Relaxed structures: Ge/Si on Si0.25Ge0.75(110)

Each layer is strained to the substrate's lattice, and an alloy is one quasirandom cell.

A superlattice of the two layers (Ge16Si16), relaxed in r2SCAN:
32
Lattice="3.957 0 0 0 5.596 0 0 0 31.2208" pbc="T T T"
Ge 0 0.02 0.967
Ge 1.979 4.177 0.967
Ge 0 1.389 2.994
Ge 1.979 2.808 2.994
Ge 0 0.007 5.009
Ge 1.978 4.19 5.009
Ge 0 1.392 7.02
Ge 1.978 2.805 7.02
Ge 0 0.007 9.031
Ge 1.978 4.19 9.031
Ge 0 1.392 11.043
Ge 1.978 2.805 11.043
Ge 0 0.01 13.057
Ge 1.978 4.187 13.057
Ge 0 1.379 15.084
Ge 1.978 2.818 15.084
Si 1.978 4.225 17.033
Si 0 5.568 17.033
Si 0 1.416 18.905
Si 1.978 2.781 18.905
Si 1.978 4.211 20.795
Si 0 5.582 20.795
Si 0 1.412 22.689
Si 1.978 2.785 22.689
Si 1.978 4.21 24.583
Si 0 5.583 24.583
Si 0 1.413 26.477
Si 1.978 2.784 26.477
Si 1.979 4.214 28.367
Si 0 5.579 28.367
Si 0 1.427 30.239
Si 1.979 2.77 30.239
